Relaxed structures: amorphous Ti68Hf20Te12 oxide

A learned potential made each cell by melting and quenching, and DFT then relaxed it at 0 K.

A cell of the glass, with its volume free (Hf7O68Te4Ti23), relaxed in r2SCAN+rVV10:
102
Lattice="10.6323 0 0 0 10.6323 0 0 0 10.6323" pbc="T T T"
Ti 4.022 1.625 0.118
O 0.277 3.997 0.059
O 10.629 7.684 0.069
Ti 0.534 5.838 0.178
O 5.363 6.164 0.268
Ti 9.085 8.891 0.353
O 5.272 3.087 0.537
Ti 7.197 6.369 0.478
O 2.485 8.781 0.741
O 2.658 2.955 0.842
O 7.434 4.388 0.964
O 8.084 10.501 0.996
O 5.153 0.127 1.07
O 10.447 1.602 1.18
O 9.735 5.584 1.395
O 2.724 0.648 1.468
Hf 9.418 3.51 1.472
O 1.721 6.35 1.646
O 8.442 7.636 1.61
Ti 1.121 8.263 1.76
O 10.365 9.52 1.782
Ti 5.792 4.199 1.968
Ti 3.599 9.762 1.964
Te 6.686 0.107 2.308
O 6.348 8.917 2.271
Ti 1.796 2.221 2.372
O 6.605 6.019 2.496
Ti 9.886 0.562 2.579
O 4.259 7.532 2.65
O 0.475 3.536 2.844
O 4.183 4.69 2.773
Ti 3.153 6.13 2.82
Ti 9.194 6.591 3.012
O 8.897 2.248 3.077
O 6.006 2.866 3.082
O 2.119 8.877 3.193
O 0.104 7.306 3.509
Ti 5.998 7.517 3.456
O 0.682 0.949 3.598
O 3.053 2.482 3.571
O 4.281 10.284 3.563
O 8.88 4.858 3.738
O 8.441 10.176 3.661
O 7.953 7.257 4.315
Ti 4.663 2.913 4.433
Ti 9.947 3.211 4.431
O 2.488 6.09 4.525
O 5.498 6.64 4.963
Hf 1.561 7.978 4.968
O 6.133 9.15 4.952
O 5.045 1.476 5.341
O 6 4.1 5.305
Hf 7.493 5.48 5.321
O 0.582 4.243 5.436
O 0.256 9.403 5.422
Te 7.938 9.589 5.444
Ti 4.171 10.472 5.39
O 2.557 0.568 5.556
O 9.993 1.745 5.722
O 3.393 8.546 5.689
Ti 0.766 0.455 5.777
O 7.451 0.749 5.865
O 8.65 3.744 5.858
O 3.649 3.742 5.951
Ti 2.334 4.991 6.171
O 0.999 6.689 6.562
Hf 4.992 7.713 6.697
O 8.821 6.058 6.796
Ti 8.182 2.082 6.921
Ti 5.212 4.42 7.017
O 6.352 5.903 7.125
Hf 10.169 4.57 7.208
O 3.76 5.906 7.154
O 4.898 9.983 7.206
O 6.91 8.294 7.303
O 0.903 0.183 7.569
O 6.718 3.148 7.628
O 1.56 4.189 7.69
O 9.4 8.222 8.025
Ti 0.337 7.459 8.146
O 9.444 3.037 8.201
Ti 7.878 7.066 8.191
O 8.385 0.84 8.276
O 1.67 8.564 8.636
O 4.646 7.675 8.742
O 4.965 4.458 8.92
O 10.505 5.828 8.921
Te 5.575 10.207 8.996
O 3.392 2.187 9.175
Te 1.432 10.363 9.328
O 5.829 1.431 9.45
O 0.742 1.826 9.38
O 7.55 5.491 9.444
Ti 4.167 6.094 9.441
Ti 9.559 1.489 9.534
Hf 1.937 3.446 9.573
Hf 6.697 3.397 9.69
O 3.846 10.421 9.66
O 10.113 10.208 9.833
O 2.449 5.528 9.931
O 7.721 7.917 9.982
O 8.386 2.489 10.541

A cell of the glass, with its volume free (Hf7O68Te4Ti23), relaxed in r2SCAN+rVV10:
102
Lattice="10.669 0 0 0 10.669 0 0 0 10.669" pbc="T T T"
O 4.623 3.604 0.142
Ti 5.99 9.584 0.144
Ti 10.302 7.396 0.164
O 1.296 2.25 0.328
O 2.327 4.678 0.362
O 7.03 3.189 0.497
Ti 4.507 5.558 0.515
O 8.565 6.387 0.667
O 7.516 8.822 0.687
O 2.745 9.577 0.699
O 3.305 6.961 1.083
Te 8.688 2.633 1.152
Te 9.3 10.122 1.168
O 6.312 0.585 1.405
O 3.571 1.756 1.442
Ti 5.476 2.268 1.357
O 5.823 6.368 1.599
O 0.582 6.596 1.59
O 5.257 9.106 1.841
O 9.381 4.187 1.968
Ti 7.361 7.028 2.038
O 9.637 8.409 1.991
Ti 1.981 5.349 2.106
O 10.594 0.686 2.212
Hf 1.702 1.88 2.393
O 3.819 4.872 2.428
Ti 3.546 9.716 2.372
O 1.325 3.832 2.825
O 5.737 2.939 2.928
O 8.342 10.607 3.034
Ti 6.482 10.116 3.144
O 2.284 0.156 3.293
O 7.747 5.764 3.322
Ti 0.262 7.592 3.338
O 4.753 0.17 3.434
O 7.042 8.296 3.559
O 2.946 8.554 3.567
O 1.766 6.386 3.713
Ti 4.479 3.956 3.892
Ti 9.172 4.509 3.932
Ti 9.661 1.05 4.004
O 8.809 2.615 3.959
O 3.186 2.483 4.081
O 0.213 9.273 4.1
O 9.73 6.65 4.151
O 0.65 1.812 4.343
O 5.486 5.265 4.576
Ti 1.896 9.721 4.757
O 6.552 0.27 4.973
Te 3.259 6.725 5.088
Hf 7.776 7.036 5.125
Hf 4.499 1.173 5.208
O 10.585 4.455 5.201
O 2.967 4.785 5.306
O 5.428 2.96 5.512
Hf 1.61 3.21 5.463
O 8.133 4.775 5.61
O 1.751 7.879 5.71
O 9.354 0.49 5.824
O 3.491 10.158 5.808
Ti 6.251 4.539 6.121
O 7.744 8.831 6.228
O 1.187 10.552 6.32
Ti 7.677 0.053 6.424
O 6.305 6.577 6.392
O 2.819 1.995 6.527
O 9.199 6.861 6.622
O 3.555 6.999 7.055
Hf 9.898 4.975 7.204
O 4.982 0.669 7.274
O 0.134 3.051 7.285
O 7.371 1.657 7.382
O 1.14 5.89 7.516
Ti 10.459 10.61 7.478
O 5.328 4.647 7.641
Ti 1.633 7.734 7.63
O 0.044 8.749 7.64
Hf 2.844 0.332 7.689
Ti 8.756 8.214 7.841
O 8.711 10.128 8.097
Hf 5.272 6.601 8.193
O 8.234 4.746 8.35
O 2.633 9.058 8.484
O 0.876 0.856 8.627
Te 5.881 1.764 8.556
O 7.186 7.5 8.635
O 2.247 3.46 8.831
Ti 0.367 2.745 9.176
O 9.519 6.985 9.156
Ti 1.85 5.234 9.272
O 3.679 1.279 9.365
O 0.066 4.605 9.39
O 3.64 6.096 9.427
O 6.359 0.2 9.496
Ti 7.859 5.971 9.615
O 1.368 7.195 9.756
O 4.887 8.4 9.837
O 6.046 5.708 9.933
O 9.413 2.458 10.063
Ti 3.051 8.129 10.337
Ti 3.035 2.651 10.409
O 10.441 9.204 10.513

A cell of the glass, with its volume free (Hf6O66Te4Ti23), relaxed in r2SCAN+rVV10:
99
Lattice="10.7137 0 0 0 10.7137 0 0 0 10.7137" pbc="T T T"
O 10.334 10.504 0.034
O 9.08 4.877 0.383
O 4.851 1.093 0.474
O 0.611 3.728 0.455
O 8.059 8.037 0.538
O 2.123 1.506 0.705
Ti 7.176 4.868 0.724
O 5.854 3.505 0.95
O 5.398 5.917 0.974
O 2.658 9.842 1.164
Ti 0.727 0.409 1.504
Ti 9.629 3.381 1.557
Hf 4.239 4.394 1.676
Ti 3.722 1.058 1.866
O 10.252 1.626 1.968
O 7.898 3.448 2.049
Ti 7.726 7.833 2.316
O 7.475 5.872 2.38
O 6.76 9.55 2.371
O 4.03 2.646 2.728
O 3.082 7.717 2.69
O 0.518 9.659 2.719
O 2.083 0.723 3.022
O 9.893 4.398 3.135
O 9.282 8.113 3.057
Ti 2.397 9.342 3.082
O 4.258 10.259 3.071
O 3.819 5.304 3.425
Ti 7.867 4.518 3.771
O 6.123 1.227 3.953
Te 5.971 10.053 3.993
O 1.254 5.984 4.224
Ti 2.881 6.76 4.202
O 2.168 3.372 4.348
O 6.854 7.804 4.265
Ti 9.99 9.277 4.326
O 8.642 10.485 4.293
O 5.955 4.001 4.384
Ti 0.515 4.342 4.493
O 10.572 2.4 4.581
O 8.155 2.785 4.665
O 1.792 8.578 4.704
Hf 1.586 1.394 4.84
Ti 4.006 3.85 4.755
O 8.268 5.674 5.049
Ti 9.24 1.313 5.307
O 0.106 0.064 5.399
Ti 6.467 2.385 5.401
O 3.996 7.673 5.494
O 3.052 0.139 5.557
O 9.375 8.146 5.742
Ti 7.578 7.306 5.779
O 4.55 2.476 5.951
O 3.458 5.139 5.954
O 0.205 4.447 6.252
O 7.371 0.946 6.355
Hf 2.724 9.069 6.515
O 6.13 6.259 6.618
O 1.871 2.195 6.716
O 9.602 2.041 7.025
Ti 4.305 6.407 6.958
O 7.176 3.558 7.072
O 7.093 8.807 7.122
O 0.838 8.83 7.212
Ti 3.492 1.184 7.264
O 4.87 10.568 7.371
Ti 0.409 3.124 7.508
Te 10.341 7.261 7.472
Ti 6.654 10.483 7.71
O 8.337 6.511 7.755
O 3.302 7.621 7.898
Ti 6.932 5.113 8.026
O 2.349 10.573 7.999
Ti 8.225 2.426 8.471
O 4.906 5.273 8.509
O 9.528 8.676 8.527
O 9.522 3.915 8.6
Hf 0.324 10.312 8.699
O 8.968 0.529 8.773
O 6.533 1.503 8.789
O 3.581 2.181 8.818
O 1.345 4.158 8.787
O 0.772 1.672 9.037
O 0.017 6.544 9.323
O 5.547 7.989 9.318
Hf 7.639 7.966 9.284
O 6.968 3.78 9.486
O 7.087 9.921 9.544
Ti 10.498 4.867 9.839
O 6.995 6.066 9.822
O 1.333 9 9.839
Hf 5.254 2.594 9.917
Ti 1.906 2.798 10.03
Ti 4.917 6.5 9.965
Te 3.15 9.054 10.169
O 8.693 2.232 10.486
Te 8.419 0.335 10.677
O 3.445 3.851 10.691
O 3.313 7.243 10.668

A cell of the glass, with its volume free (Hf7O66Te4Ti22), relaxed in r2SCAN+rVV10:
99
Lattice="10.6907 0 0 0 10.6907 0 0 0 10.6907" pbc="T T T"
O 2.956 4.156 0.058
O 8.597 10.266 0.096
Te 2.536 0.571 0.156
O 5.648 3.882 0.213
O 10.143 6.173 0.165
O 5.879 7.668 0.626
Ti 1.335 7.3 0.688
O 4.293 1.726 0.942
O 2.861 8.213 0.943
Hf 6.493 5.642 1.111
O 5.951 10.156 1.125
O 10.642 8.47 1.216
Ti 8.993 2.696 1.259
Ti 4.073 3.563 1.295
O 8.115 4.335 1.335
Hf 7.634 8.796 1.305
O 1.676 1.666 1.431
O 10.556 3.827 1.728
O 7.439 1.65 1.847
O 8.023 6.821 1.937
Hf 4.535 8.726 1.892
O 4.679 5.356 2.102
O 1.298 6.116 2.085
Ti 5.692 0.996 2.183
Hf 9.729 5.717 2.189
O 9.838 1.704 2.648
O 2.586 3.77 2.74
Ti 0.979 2.732 2.781
O 8.766 9.697 2.846
O 3.914 10.494 2.776
Ti 10.491 8.953 2.933
O 6.306 8.437 2.975
O 5.167 2.786 3.06
Hf 2.925 5.696 3.312
O 1.325 9.783 3.253
O 3.806 7.6 3.434
O 6.343 0.23 3.724
O 10.249 7.276 3.652
Hf 8.303 0.836 3.75
O 8.996 4.816 3.826
Ti 2.688 0.042 4.149
O 1.614 1.515 4.253
Te 6.046 3.926 4.291
O 7.544 2.643 4.408
O 0.359 3.516 4.566
Ti 6.595 8.99 4.677
O 1.903 6.645 4.82
O 4.158 5.098 4.871
Ti 9.101 3.624 5.125
O 7.123 7.265 5.242
O 9.59 1.347 5.293
Ti 3.467 7.98 5.258
O 3.843 0.933 5.425
O 4.988 9.053 5.354
Ti 0.223 7.293 5.508
O 7.963 10.124 5.479
O 10.399 9.121 5.624
O 2.411 9.457 5.576
Ti 0.873 2.257 5.917
O 5.298 3.227 5.902
O 7.787 4.426 6.106
O 9.65 6.317 6.243
Ti 7.761 6.248 6.531
Ti 9.443 10.534 6.493
O 3.948 7.021 6.676
O 0.72 0.619 6.795
Ti 4.243 1.95 6.752
O 2.414 2.798 6.841
Ti 4.292 5.089 6.772
O 10.075 3.181 6.913
O 1.25 7.641 7.118
Ti 1.279 9.508 7.288
O 5.936 5.478 7.434
O 5.514 0.927 7.633
O 2.766 5.351 7.862
O 7.686 7.449 7.94
O 8.367 0.598 8.102
O 4.466 3.549 8.249
O 10.222 9.681 8.181
Ti 2.837 7.322 8.39
O 2.584 9.266 8.457
Ti 9.462 3.51 8.619
O 8.893 5.261 8.622
O 7.398 3.102 8.719
Hf 2.354 3.668 8.941
Ti 6.071 4.209 9.038
O 6.281 9.521 9.024
Te 6.681 0.67 9.07
O 4.505 7.35 9.124
O 0.413 3.798 9.23
Te 9.519 6.974 9.233
O 2.664 1.668 9.334
Ti 6.278 7.676 9.27
Ti 9.761 0.223 9.675
O 1.656 6.808 9.665
O 6.668 5.817 9.833
O 9.367 2.13 10.188
O 8.152 7.833 10.25
O 0.724 0.072 10.334

A cell of the glass, with its volume free (Hf7O68Te4Ti23), relaxed in r2SCAN+rVV10:
102
Lattice="10.8453 0 0 0 10.8453 0 0 0 10.8453" pbc="T T T"
O 1.922 3.064 0.031
Hf 3.86 2.29 0.129
Hf 0.966 5.833 0.182
O 8.632 6.601 0.23
O 7.062 9.035 0.16
O 10.249 4.353 0.292
O 5.601 1.142 0.463
O 7.454 3.634 0.597
Ti 7.373 1.835 0.892
Hf 0.008 2.405 0.923
O 4.518 4.081 0.996
O 0.072 0.309 1.08
O 0.011 7.181 1.434
Te 3.582 7.321 1.425
O 2.419 5.84 1.581
Hf 0.354 9.184 1.809
O 3.602 1.395 1.914
O 9.074 2.056 1.933
Ti 7.365 9.28 1.85
O 9.186 9.04 2.035
Ti 8.999 6.856 2.165
O 7.326 0.321 2.265
O 2.453 8.606 2.323
Ti 5.271 0.525 2.418
O 6.124 2.436 2.484
O 1.139 2.648 2.52
Te 5.423 4.172 2.648
O 5.495 9.457 2.599
O 7.24 7.544 2.653
O 8.781 5.229 2.843
O 4.528 6.659 2.956
Ti 2.496 2.022 3.411
O 2.322 0.257 3.725
Ti 8.755 1.225 3.712
O 3.907 3.596 3.666
O 0.453 9.303 3.814
O 9.759 7.14 3.934
Hf 5.72 7.871 4.083
O 5.038 0.73 4.158
Ti 2.379 9.391 4.275
O 10.355 1.318 4.526
O 7.662 2.29 4.582
O 10.457 3.928 4.747
Ti 9.425 5.328 4.668
O 1.788 7.572 4.94
O 4.02 8.621 4.94
O 8.031 10.666 4.894
O 2.043 2.749 5.132
O 5.641 6.119 5.156
Ti 10.826 7.969 5.159
O 7.34 7.961 5.481
Hf 6.342 1.125 5.587
Ti 3.446 3.762 5.666
O 7.977 5.034 5.739
Ti 10.831 2.497 5.89
O 3.106 5.52 5.876
O 4.905 2.656 5.967
O 1.928 9.888 6.037
O 10.504 6.29 6.118
Ti 3.1 7.227 6.269
O 9.869 8.988 6.311
Ti 8.147 9.508 6.366
O 6.172 10.066 6.4
Te 6.818 6.257 6.625
O 9.299 2.143 6.837
O 4.06 0.472 7.074
O 1.153 1.558 7.216
O 0.302 3.975 7.332
O 4.672 7.706 7.334
O 5.565 4.796 7.445
Ti 2.131 0.011 7.47
O 3.154 3.428 7.548
O 6.494 1.817 7.602
O 1.76 7.202 7.584
Ti 4.874 9.553 7.635
Ti 4.539 2.144 7.818
Ti 0.179 5.759 7.849
O 8.344 10.766 7.85
Ti 8.245 1.844 8.239
O 7.865 8.363 8.366
O 3.125 9.461 8.517
O 0.716 10.043 8.456
O 9.237 5.875 8.572
Hf 1.459 2.956 8.783
O 5.773 10.104 9.05
O 8.478 3.45 9.053
O 3.122 1.528 9.178
O 1.381 4.988 9.215
Te 5.026 5.111 9.219
Ti 1.763 8.385 9.177
O 5.068 3.2 9.462
O 0.119 7.234 9.484
Ti 9.069 7.503 9.515
Ti 7.553 9.997 9.452
O 10.832 1.707 9.729
O 6.686 5.608 9.828
Ti 10.8 10.629 10.039
O 8.023 0.972 10.15
O 9.444 9.404 10.064
Ti 8.419 4.682 10.331
O 2.502 7.2 10.341
O 1.226 9.39 10.755

A cell of the glass, with its volume free (Hf6O66Te4Ti23), relaxed in r2SCAN+rVV10:
99
Lattice="10.555 0 0 0 10.555 0 0 0 10.555" pbc="T T T"
Ti 0.959 2.792 0.138
O 4.182 2.936 0.211
Ti 9.053 9.336 0.246
O 7.035 9.431 0.202
O 5.901 4.812 0.7
O 2.926 6.718 0.717
Hf 3.781 4.843 0.883
Ti 5.522 1.674 1.021
O 9.876 2.351 0.971
O 2.32 9.375 0.974
O 1.7 1.254 1.067
O 1.889 4.007 1.145
O 0.153 6.488 1.057
O 10.329 10.049 1.128
Te 6.702 7.709 1.243
O 7.49 1.431 1.269
O 8.573 8.071 1.551
O 5.214 0.223 2.024
O 8.121 3.958 1.962
Ti 2.546 7.94 2.15
O 5.637 2.796 2.503
Ti 6.581 4.602 2.45
Hf 0.992 0.177 2.645
O 4.358 5.181 2.749
Te 0.317 5.343 2.684
O 7.314 6.286 2.719
Hf 8.612 2.17 2.808
O 1.969 6.237 3.009
O 4.048 8.173 3.027
O 6.766 8.697 3.148
O 1.071 8.74 3.168
O 9.648 0.566 3.489
Hf 5.095 9.765 3.704
O 2.959 10.486 3.692
O 9.994 6.643 3.849
Ti 8.109 7.513 3.932
O 7.313 1.532 4.223
O 1.254 1.629 4.223
O 9.497 3.404 4.204
Ti 3.23 4.939 4.247
O 6.599 4.28 4.309
O 3.782 3.211 4.391
O 1.381 4.358 4.395
Ti 5.51 2.627 4.502
Ti 0.513 8.04 4.811
O 9.156 8.848 4.753
O 4.853 0.92 4.998
Ti 0.303 2.994 5.19
Hf 8.47 0.179 5.306
Te 2.61 0.615 5.431
O 7.679 6.534 5.397
O 6.535 9.658 5.362
O 1.961 7.348 5.516
O 4.167 5.489 5.69
O 1.205 9.803 5.75
Ti 6.954 4.909 6.051
O 9.937 1.371 6.268
O 5.74 3.32 6.293
O 3.729 9.629 6.255
Ti 5.522 10.435 6.691
O 0.275 3.905 6.829
O 10.53 7.734 6.829
O 7.156 1.062 6.887
O 8.094 3.8 6.941
O 8.955 9.786 7.22
Hf 2.034 8.468 7.278
Ti 4.249 5.293 7.537
O 6.209 5.72 7.594
Te 8.824 7.83 7.638
O 4.737 1.379 7.739
O 3.544 7.048 7.706
Ti 6.609 2.531 7.829
O 3.072 3.938 7.924
Ti 10.053 0.568 7.997
Ti 9.699 4.054 8.146
O 5.977 9.337 8.071
O 9.371 5.93 8.385
O 0.974 10.226 8.512
O 5.378 3.701 8.695
O 9.937 2.283 8.902
Ti 3.835 2.542 8.892
O 3.167 9.261 8.906
O 1.526 7.246 9.086
O 2.06 1.927 9.338
O 7.829 3.642 9.387
O 9.606 8.163 9.399
Ti 6.521 5.163 9.526
O 8.861 0.28 9.564
O 4.454 5.771 9.581
Ti 3.481 7.449 9.61
O 6.497 1.456 9.667
O 0.342 4.493 9.668
Ti 5.512 9.886 9.698
Ti 0.129 6.361 9.802
Ti 2.357 0.056 10.101
O 7.278 6.691 10.085
O 4.155 0.581 10.244
Ti 8.37 1.95 10.239
O 4.857 8.37 10.449
